Relaxed structures from a DFT study of these cases:
- the reaction O-H* + HfCp(NMe2)3 → O-Hf(C5H5)(NMe2)2* + HNMe2 (HfCp(NMe2)3 = (cyclopentadienyl)tris(dimethylamido)hafnium) at a full inhibitor layer of acetic acid (bound by AcOH + OH* → C2H3O2* + H2O; 3.4 per nm²), less one molecule per cell, on amorphous SiO2 with 4.1 OH per nm²
- (cyclopentadienyl)tris(dimethylamido)hafnium adsorbed on a full inhibitor layer of acetic acid (bound by AcOH + OH* → C2H3O2* + H2O; 3.4 per nm²), less one molecule per cell, on amorphous SiO2 with 4.1 OH per nm²
- the reaction [C2H3O2]* + HfCp(NMe2)3 → NMe2* + [C2H3O2]Hf(C5H5)(NMe2)2 (HfCp(NMe2)3 = (cyclopentadienyl)tris(dimethylamido)hafnium) at a full inhibitor layer of acetic acid (bound by AcOH + OH* → C2H3O2* + H2O; 3.4 per nm²) on amorphous SiO2 with 4.1 OH per nm²
- the reaction [C2H3O2]* + HfCp(NMe2)3 → NMe2* + [C2H3O2]Hf(C5H5)(NMe2)2 (HfCp(NMe2)3 = (cyclopentadienyl)tris(dimethylamido)hafnium) at a full inhibitor layer of acetic acid (bound by AcOH + OH* → C2H3O2* + H2O; 3.4 per nm²), less one molecule per cell, on amorphous SiO2 with 4.1 OH per nm²
- the reaction O-H* + HfCp(NMe2)3 → O-Hf(C5H5)(NMe2)2* + HNMe2 (HfCp(NMe2)3 = (cyclopentadienyl)tris(dimethylamido)hafnium) at a full inhibitor layer of acetic acid (bound by AcOH + OH* → C2H3O2* + H2O; 3.4 per nm²) on amorphous SiO2 with 4.1 OH per nm²
- (cyclopentadienyl)tris(dimethylamido)hafnium adsorbed on a full inhibitor layer of acetic acid (bound by AcOH + OH* → C2H3O2* + H2O; 3.4 per nm²) on amorphous SiO2 with 4.1 OH per nm²

They can include metastable forms and reference structures, such as a clean host or a free molecule. Learned potentials proposed many of the starting structures, and made any amorphous part.

A slab (C8H20O64Si29), relaxed in r2SCAN+rVV10 with the first 34 atoms held:
121
Lattice="12.0481 0 0 -0.1842 12.0409 0 0 0 27.5" pbc="T T F"
H 6.495 8.504 6
H 1.397 2.37 6.221
H 5.891 4.253 6.189
H 11.44 11.547 6.235
O 0.269 11.591 6.618
O 0.771 2.226 6.933
O 8.161 3.645 7.092
H 10.633 4.226 7.212
Si 6.606 3.958 7.436
Si 6.571 8.685 7.449
Si 0.771 0.764 7.654
O 7.192 10.182 7.743
H 2.94 4.14 7.884
Si 9.444 3.98 8.027
O 5.941 2.668 8.148
O 7.549 7.546 8.092
O 5.076 8.57 8.086
O 2.237 0.405 8.21
O 6.488 5.182 8.481
O 9.145 0.083 8.704
O 11.695 0.874 8.784
O 9.067 5.368 8.81
O 3.884 10.753 8.875
O 9.703 2.679 8.951
Si 7.654 6.183 8.968
Si 7.948 10.878 9
Si 3.326 0.06 9.347
Si 10.2 1.178 9.301
Si 4.285 9.267 9.312
O 8.806 9.659 9.647
O 2.968 8.441 9.835
O 6.863 11.426 10.101
O 5.329 9.28 10.562
O 2.308 11.819 10.685
Si 3.004 4.297 9.329
O 2.998 5.89 9.481
O 4.476 1.164 9.666
Si 5.359 2.522 9.661
O 4.376 3.748 9.989
O 1.796 3.566 10.126
O 7.312 6.465 10.52
Si 2.839 7.026 10.591
O 6.554 2.671 10.771
O 10.333 1.083 10.904
Si 9.209 9.488 11.215
O 1.409 6.783 11.316
O 10.693 10.018 11.483
O 11.753 3.25 11.572
O 4.134 7.044 11.588
Si 1.327 3.305 11.66
O 9.014 7.975 11.732
Si 7.104 11.478 11.714
Si 10.494 2.317 11.939
O 9.074 3.163 11.856
Si 4.963 8.415 11.922
O 7.913 0.879 12.027
Si 7.597 2.448 11.985
Si 7.663 7.109 11.954
Si 2.013 0.288 12.137
O 8.196 10.376 12.094
O 1.987 1.919 12.21
O 0.327 11.817 12.346
O 6.406 7.986 12.517
O 1.763 4.567 12.6
Si 1.225 6.096 12.794
Si 11.434 10.6 12.798
O 5.885 11.279 12.762
O 3.988 9.265 12.884
O 7.951 5.974 13.052
O 0.249 9.344 13.33
O 2.755 11.62 13.26
O 10.759 1.788 13.428
O 11.758 6.054 13.403
O 7.069 2.833 13.475
H 9.269 3.886 13.658
O 1.971 7.219 13.714
O 10.396 11.231 13.884
Si 3.354 10.287 13.973
H 5.26 6.351 14.079
H 5.639 4.642 14.167
Si 1.155 8.479 14.36
Si 5.899 11.371 14.408
Si 10.257 0.673 14.497
Si 8.548 5.728 14.534
O 9.213 4.252 14.552
O 8.678 0.993 14.695
C 5.243 5.482 14.739
O 6.117 0.871 14.85
Si 7.354 1.9 14.8
Si 11.304 6.491 14.918
O 9.721 6.797 14.896
O 2.265 9.516 14.897
O 7.156 10.451 14.939
O 4.532 10.743 14.962
H 4.222 5.286 15.056
O 1.6 4.93 15.441
O 0.093 7.807 15.395
O 7.44 5.923 15.705
H 9.383 9.446 15.67
O 10.995 0.798 15.918
C 6.092 5.763 15.935
O 11.524 5.293 16.037
O 7.258 2.819 16.15
C 0.665 4.655 16.157
C 7.636 10.531 16.222
H 10.479 1.352 16.533
H 8.178 8.514 16.538
C 8.667 9.491 16.489
H 0.368 2.656 16.716
O 7.235 11.356 16.999
O 5.691 5.885 17.055
O 9.204 2.441 17.23
C 8.071 2.853 17.243
C 0.663 3.592 17.199
H 9.165 9.696 17.432
H 1.668 3.467 17.594
H -0.056 3.804 17.987
H 7.096 4.486 18.183
C 7.396 3.463 18.418
H 6.478 2.912 18.628
H 8.06 3.441 19.276

A slab (C19H43HfN3O64Si29), relaxed in r2SCAN+rVV10 with the first 34 atoms held:
159
Lattice="12.0481 0 0 -0.1842 12.0409 0 0 0 30" pbc="T T F"
H 6.495 8.504 6
H 1.397 2.37 6.221
H 5.891 4.253 6.189
H 11.44 11.547 6.236
O 0.269 11.591 6.618
O 0.771 2.226 6.933
O 8.161 3.645 7.092
H 10.633 4.226 7.212
Si 6.606 3.958 7.436
Si 6.571 8.685 7.449
Si 0.771 0.764 7.654
O 7.192 10.182 7.744
H 2.94 4.14 7.884
Si 9.444 3.98 8.027
O 5.941 2.668 8.148
O 7.549 7.546 8.092
O 5.076 8.57 8.086
O 2.237 0.405 8.21
O 6.488 5.182 8.481
O 9.145 0.083 8.704
O 11.695 0.874 8.784
O 9.067 5.368 8.81
O 3.884 10.753 8.875
O 9.703 2.679 8.951
Si 7.654 6.183 8.968
Si 7.948 10.878 9.001
Si 3.326 0.06 9.346
Si 10.2 1.178 9.301
Si 4.285 9.267 9.312
O 8.806 9.659 9.647
O 2.968 8.441 9.835
O 6.863 11.426 10.101
O 5.329 9.28 10.562
O 2.308 11.819 10.685
Si 3.006 4.296 9.333
O 2.991 5.889 9.487
O 4.475 1.164 9.666
Si 5.361 2.52 9.658
O 4.378 3.747 9.99
O 1.8 3.575 10.145
O 7.302 6.471 10.512
Si 2.836 7.029 10.592
O 6.569 2.657 10.746
O 10.34 1.085 10.905
Si 9.224 9.486 11.208
O 1.395 6.797 11.31
O 10.709 10.017 11.463
O 11.755 3.248 11.585
O 4.129 7.039 11.591
Si 1.327 3.308 11.675
O 9.032 7.97 11.709
Si 7.121 11.476 11.715
O 9.077 3.155 11.869
Si 7.685 7.102 11.941
Si 4.981 8.398 11.919
O 7.928 0.875 12.028
Si 10.498 2.308 11.955
Si 7.596 2.444 11.974
Si 2.019 0.288 12.141
O 8.197 10.36 12.089
O 1.995 1.922 12.224
O 0.338 11.816 12.366
O 6.423 7.969 12.516
O 1.75 4.58 12.623
Si 1.185 6.115 12.78
Si 11.421 10.604 12.796
O 5.921 11.286 12.796
O 4.021 9.258 12.886
O 8.016 5.955 13.004
O 0.246 9.354 13.336
O 2.784 11.623 13.254
O 10.768 1.788 13.444
O 7.004 2.831 13.433
O 11.763 6.038 13.462
H 9.28 3.883 13.64
O 1.953 7.192 13.737
O 10.328 11.247 13.812
Si 3.371 10.28 13.959
Si 1.134 8.471 14.374
Si 5.92 11.395 14.434
Si 10.226 0.668 14.496
O 9.18 4.228 14.538
Si 8.574 5.727 14.504
O 8.675 1.112 14.723
Si 7.313 1.966 14.79
O 6.112 0.884 14.917
H 3.525 5.222 14.882
O 9.706 6.813 14.913
O 2.277 9.505 14.868
Si 11.298 6.459 15.007
O 4.552 10.733 14.962
H 1.155 4.396 15.082
O 7.21 10.601 15.05
H 5.132 7.054 15.276
H 6.15 8.482 15.269
O 0.069 7.83 15.404
O 7.318 5.883 15.531
H 11.987 3.207 15.582
H 4.999 4.64 15.721
C 3.924 4.803 15.803
O 11.082 0.844 15.854
C 0.448 4.134 15.868
C 5.784 7.665 15.895
H 3.461 3.828 15.976
O 7.154 3.006 16.05
N 11.55 5.206 16.103
C 7.797 10.681 16.296
C 6.984 6.911 16.366
O 8.986 10.824 16.372
H 10.795 0.26 16.565
H 5.248 8.091 16.74
H 1.032 3.93 16.773
H 10.036 3.984 16.917
O 2.729 6.591 16.916
C 3.625 5.687 16.973
H 2.389 10.223 17.078
C 10.603 4.893 17.159
C 7.355 2.611 17.338
H 9.899 5.713 17.314
H 5.862 10.785 17.254
O 7.622 7.151 17.353
C 6.891 10.5 17.468
O 7.68 1.481 17.607
H 6.912 9.44 17.741
H 3.845 9.469 17.734
H 7.747 4.576 18.048
H 0.266 9.826 18.038
C 2.878 9.904 18.002
H 11.126 4.717 18.105
O 4.253 5.538 18.062
H 6.086 4.069 18.214
C 7.119 3.72 18.302
H 7.282 11.081 18.299
H 3.082 10.806 18.6
N 2.054 8.96 18.744
H 1.291 4.429 18.852
C 0.76 9.56 18.985
Hf 2.928 7.146 19.071
H 7.322 3.383 19.314
H 11.861 6.614 19.344
H 0.096 8.886 19.52
C 1.475 5.162 19.622
H 5.812 6.092 19.62
H 0.852 10.488 19.571
N 4.698 7.873 19.813
C 0.696 6.309 19.886
H 6.782 7.538 19.887
C 5.841 7.04 20.153
H 5.696 9.689 20.238
H 3.926 9.752 20.376
C 2.56 5.148 20.531
C 4.801 9.126 20.542
H 3.356 4.418 20.553
C 1.309 7.012 20.953
H 5.875 6.835 21.236
C 2.455 6.287 21.359
H 0.968 7.941 21.383
H 4.891 8.951 21.626
H 3.142 6.57 22.142

A slab (C8H23NO62Si29), relaxed in r2SCAN+rVV10 with the first 34 atoms held:
123
Lattice="12.0481 0 0 -0.1842 12.0409 0 0 0 30" pbc="T T F"
H 6.495 8.504 6
H 1.397 2.37 6.221
H 5.891 4.253 6.189
H 11.44 11.547 6.235
O 0.269 11.591 6.618
O 0.771 2.226 6.933
O 8.161 3.645 7.092
H 10.633 4.226 7.212
Si 6.606 3.958 7.436
Si 6.571 8.685 7.449
Si 0.771 0.764 7.654
O 7.192 10.182 7.744
H 2.94 4.14 7.884
Si 9.444 3.98 8.027
O 5.941 2.668 8.148
O 7.549 7.546 8.092
O 5.076 8.57 8.086
O 2.237 0.405 8.21
O 6.488 5.182 8.481
O 9.145 0.083 8.704
O 11.695 0.874 8.784
O 9.067 5.368 8.81
O 3.884 10.753 8.875
O 9.703 2.679 8.951
Si 7.654 6.183 8.968
Si 7.948 10.878 9.001
Si 3.326 0.06 9.346
Si 10.2 1.178 9.301
Si 4.285 9.267 9.312
O 8.806 9.659 9.647
O 2.968 8.441 9.835
O 6.863 11.426 10.101
O 5.329 9.28 10.562
O 2.308 11.819 10.685
Si 3.006 4.298 9.335
O 3.004 5.893 9.481
O 4.477 1.162 9.665
Si 5.363 2.518 9.662
O 4.378 3.743 9.991
O 1.797 3.597 10.161
O 7.312 6.464 10.522
Si 2.845 7.027 10.591
O 6.561 2.651 10.77
O 10.328 1.078 10.904
Si 9.225 9.476 11.204
O 1.414 6.794 11.318
O 10.718 10.001 11.428
O 11.752 3.232 11.601
O 4.139 7.038 11.589
Si 1.324 3.312 11.689
O 9.025 7.966 11.723
Si 7.118 11.462 11.71
O 9.074 3.145 11.881
Si 4.967 8.412 11.919
Si 10.492 2.293 11.963
Si 7.597 2.43 11.993
Si 7.671 7.108 11.955
Si 2.019 0.294 12.139
O 7.916 0.86 12.051
O 8.208 10.359 12.084
O 2.007 1.928 12.224
O 0.325 11.841 12.332
O 6.41 7.988 12.517
O 1.724 4.577 12.653
Si 11.438 10.601 12.748
Si 1.177 6.118 12.786
O 5.894 11.247 12.753
O 3.975 9.253 12.873
O 7.957 5.982 13.061
O 0.31 9.372 13.254
O 2.763 11.623 13.264
O 10.76 1.755 13.446
O 11.716 6.088 13.387
O 7.041 2.808 13.473
H 9.254 3.899 13.715
O 1.931 7.188 13.766
O 10.339 11.201 13.78
H 5.254 6.304 14.049
Si 3.355 10.28 13.966
H 5.715 4.618 14.176
Si 1.131 8.505 14.35
Si 5.928 11.33 14.393
Si 10.248 0.611 14.491
O 9.186 4.283 14.6
Si 8.556 5.775 14.553
H 11.888 3.724 14.672
C 5.277 5.449 14.727
O 8.707 1.061 14.751
Si 7.335 1.893 14.808
O 6.133 0.818 14.876
Si 11.325 6.507 14.949
O 9.726 6.832 14.911
O 2.264 9.52 14.895
O 7.227 10.51 14.926
O 4.56 10.697 14.95
H 4.264 5.212 15.04
O 0.02 7.919 15.364
C -0.048 3.918 15.737
O 7.43 6.014 15.708
O 11.147 0.744 15.825
C 6.099 5.797 15.926
N 11.879 5.336 16.021
O 7.205 2.904 16.099
H 0.937 3.553 16.051
C 7.827 10.38 16.155
H 11.239 3.332 16.261
O 8.971 10.712 16.298
H 10.936 0.085 16.494
H 6.76 8.713 16.907
O 5.666 5.938 17.035
C 6.968 9.747 17.195
H 6.009 10.262 17.264
C 7.388 2.402 17.36
C -0.008 5.643 17.434
O 7.503 1.22 17.554
H -0.089 6.715 17.611
H 0.976 5.316 17.785
H 11.28 5.131 18.039
H 8.255 4.16 18.147
H 7.478 9.765 18.153
H 6.526 4.082 18.336
C 7.434 3.481 18.384
H 7.568 3.049 19.371

A molecule (C11H20HfN2O2), relaxed in r2SCAN+rVV10:
36
C11H20HfN2O2
C -0.213 -0.953 -4.034
C -0.192 -0.711 -2.56
O -1.257 -0.654 -1.884
O 0.921 -0.574 -1.953
H -1.221 -0.855 -4.429
H 0.156 -1.962 -4.227
H 0.467 -0.262 -4.531
Hf -0.037 -0.292 0.029
C -1.366 -2.338 0.589
C -0.057 -2.805 0.306
C 0.808 -2.306 1.302
C 0.038 -1.515 2.192
C -1.31 -1.549 1.757
H -2.243 -2.519 -0.014
H 0.23 -3.416 -0.536
H 1.874 -2.466 1.352
H 0.406 -0.981 3.054
H -2.139 -1.036 2.219
C 2.721 0.419 1.612
N 1.682 0.613 0.631
C 2.048 1.695 -0.272
H 3.684 0.177 1.138
H 2.881 1.331 2.207
H 2.474 -0.387 2.3
H 2.962 1.459 -0.835
H 1.255 1.893 -1
H 2.221 2.63 0.279
C -2.674 1.285 0.003
N -1.259 1.32 0.328
C -0.972 2.486 1.14
H -2.969 2.171 -0.577
H -2.922 0.407 -0.592
H -3.294 1.277 0.914
H 0.08 2.513 1.422
H -1.571 2.491 2.065
H -1.213 3.414 0.601
